Relaxed structures: MgCl2 on WTeS

In the stack, the two sheets are strained by up to about 3% to share a cell.

The stack (Cl32Mg16S19Te19W19), relaxed in r2SCAN+rVV10:
105
Lattice="14.5414 0 0 -7.2707 12.5933 0 0 0 23.4714" pbc="T T F"
Te 3.827 0.441 6.994
Te 9.567 1.104 6.994
Te 0.764 1.767 6.995
Te 6.505 2.43 6.995
Te 12.246 3.093 6.994
Te 3.444 3.754 6.994
Te 9.184 4.418 6.995
Te 0.382 5.082 6.994
Te 6.123 5.743 6.995
Te -2.679 6.406 6.994
Te 3.063 7.07 6.993
Te 8.8 7.732 6.994
Te 0 8.395 6.996
Te 5.74 9.058 6.994
Te -3.06 9.719 6.995
Te 2.678 10.382 6.995
Te -6.122 11.047 6.994
Te -0.383 11.709 6.994
Te 5.358 12.371 6.995
W -0.001 0 8.899
W 5.74 0.664 8.895
W 11.484 1.324 8.894
W 2.677 1.984 8.895
W 8.419 2.652 8.895
W -0.383 3.314 8.895
W 5.357 3.977 8.897
W 11.098 4.639 8.896
W 2.298 5.302 8.892
W 8.035 5.963 8.897
W -0.768 6.631 8.896
W 4.977 7.291 8.895
W -3.827 7.95 8.894
W 1.914 8.614 8.897
W 7.652 9.282 8.894
W -1.146 9.942 8.897
W 4.59 10.604 8.896
W -4.206 11.267 8.894
W 1.529 11.929 8.893
S 3.828 0.44 10.38
S 9.57 1.102 10.363
S 0.761 1.77 10.379
S 6.508 2.432 10.377
S 12.247 3.092 10.378
S 3.44 3.75 10.37
S 9.187 4.419 10.379
S 0.384 5.088 10.368
S 6.122 5.743 10.38
S -2.682 6.404 10.38
S 3.068 7.066 10.373
S 8.796 7.735 10.367
S 0.002 8.395 10.381
S 5.739 9.061 10.378
S -3.06 9.714 10.372
S 2.674 10.382 10.377
S -6.115 11.048 10.372
S -0.385 11.714 10.376
S 5.356 12.367 10.379
Cl 2.13 1.219 13.728
Cl 5.761 1.215 13.728
Cl 9.396 1.221 13.747
Cl 13.034 1.223 13.727
Cl 0.309 4.361 13.739
Cl 3.949 4.374 13.739
Cl 7.578 4.366 13.726
Cl 11.214 4.369 13.726
Cl -1.508 7.517 13.727
Cl 2.121 7.518 13.734
Cl 5.762 7.514 13.727
Cl 9.405 7.514 13.741
Cl -3.328 10.671 13.735
Cl 0.313 10.66 13.73
Cl 3.95 10.665 13.729
Cl 7.574 10.66 13.735
Mg 0.309 0.173 15.091
Mg 3.944 0.173 15.091
Mg 7.579 0.172 15.093
Mg 11.216 0.172 15.093
Mg -1.509 3.32 15.091
Mg 2.127 3.32 15.093
Mg 5.763 3.321 15.092
Mg 9.397 3.323 15.093
Mg -3.326 6.468 15.092
Mg 0.309 6.47 15.093
Mg 3.945 6.47 15.093
Mg 7.579 6.468 15.092
Mg -5.144 9.618 15.094
Mg -1.508 9.617 15.092
Mg 2.127 9.618 15.092
Mg 5.762 9.617 15.091
Cl 0.311 2.267 16.47
Cl 3.946 2.269 16.468
Cl 7.58 2.27 16.469
Cl 11.218 2.269 16.469
Cl -1.507 5.418 16.468
Cl 2.129 5.417 16.469
Cl 5.765 5.417 16.47
Cl 9.399 5.416 16.469
Cl -3.323 8.566 16.469
Cl 0.31 8.565 16.47
Cl 3.946 8.565 16.468
Cl 7.581 8.565 16.469
Cl -5.143 11.714 16.469
Cl -1.506 11.713 16.469
Cl 2.129 11.713 16.469
Cl 5.764 11.715 16.469
